Relaxed crystal structures

Ca2N (R-3m), relaxed in vdW-DF3-opt2:
{"group": "R-3m", "cell": {"a": 3.564, "c": 18.94}, "sites": [["Ca", "6c", 0, 0, 0.2674], ["N", "3a", 0, 0, 0]]}

Be (R-3m), relaxed in vdW-DF3-opt2:
{"group": "R-3m", "cell": {"a": 2.248, "c": 16.064}, "sites": [["Be", "6c", 0, 0, 0.2216], ["Be", "3a", 0, 0, 0]]}

LiN2 (R-3m), relaxed in vdW-DF3-opt2:
{"group": "R-3m", "cell": {"a": 2.856, "c": 11.875}, "sites": [["N", "6c", 0, 0, 0.4508], ["Li", "3a", 0, 0, 0]]}

CaN2 (R-3m), relaxed in vdW-DF3-opt2:
{"group": "R-3m", "cell": {"a": 3.597, "c": 11.698}, "sites": [["N", "6c", 0, 0, 0.4458], ["Ca", "3a", 0, 0, 0]]}

Ti2C (R-3m), relaxed in vdW-DF3-opt2:
{"group": "R-3m", "cell": {"a": 3.064, "c": 14.333}, "sites": [["Ti", "6c", 0, 0, 0.2537], ["C", "3a", 0, 0, 0]]}

RuB2 (R-3m), relaxed in vdW-DF3-opt2:
{"group": "R-3m", "cell": {"a": 2.89, "c": 11.07}, "sites": [["B", "6c", 0, 0, 0.1971], ["Ru", "3a", 0, 0, 0]]}

MoB2 (R-3m), relaxed in vdW-DF3-opt2:
{"group": "R-3m", "cell": {"a": 2.92, "c": 11.593}, "sites": [["B", "6c", 0, 0, 0.1946], ["Mo", "3a", 0, 0, 0]]}

TiH2 (R-3m), relaxed in vdW-DF3-opt2:
{"group": "R-3m", "cell": {"a": 3.066, "c": 7.839}, "sites": [["H", "6c", 0, 0, 0.2461], ["Ti", "3a", 0, 0, 0]]}

Be2N (R-3m), relaxed in r2SCAN+D3:
{"group": "R-3m", "cell": {"a": 2.638, "c": 12.2}, "sites": [["Be", "6c", 0, 0, 0.268], ["N", "3a", 0, 0, 0]]}

Li2H (R-3m), relaxed in r2SCAN+D3:
{"group": "R-3m", "cell": {"a": 2.806, "c": 14.781}, "sites": [["Li", "6c", 0, 0, 0.2547], ["H", "3a", 0, 0, 0]]}

LiO2 (R-3m), relaxed in LDA:
{"group": "R-3m", "cell": {"a": 2.872, "c": 10.46}, "sites": [["O", "6c", 0, 0, 0.4378], ["Li", "3a", 0, 0, 0]]}

Ti2N (R-3m), relaxed in r2SCAN+D3:
{"group": "R-3m", "cell": {"a": 2.988, "c": 14.267}, "sites": [["Ti", "6c", 0, 0, 0.2538], ["N", "3a", 0, 0, 0]]}

MgN2 (R-3m), relaxed in vdW-DF3-opt2:
{"group": "R-3m", "cell": {"a": 3.059, "c": 11.462}, "sites": [["N", "6c", 0, 0, 0.4455], ["Mg", "3a", 0, 0, 0]]}
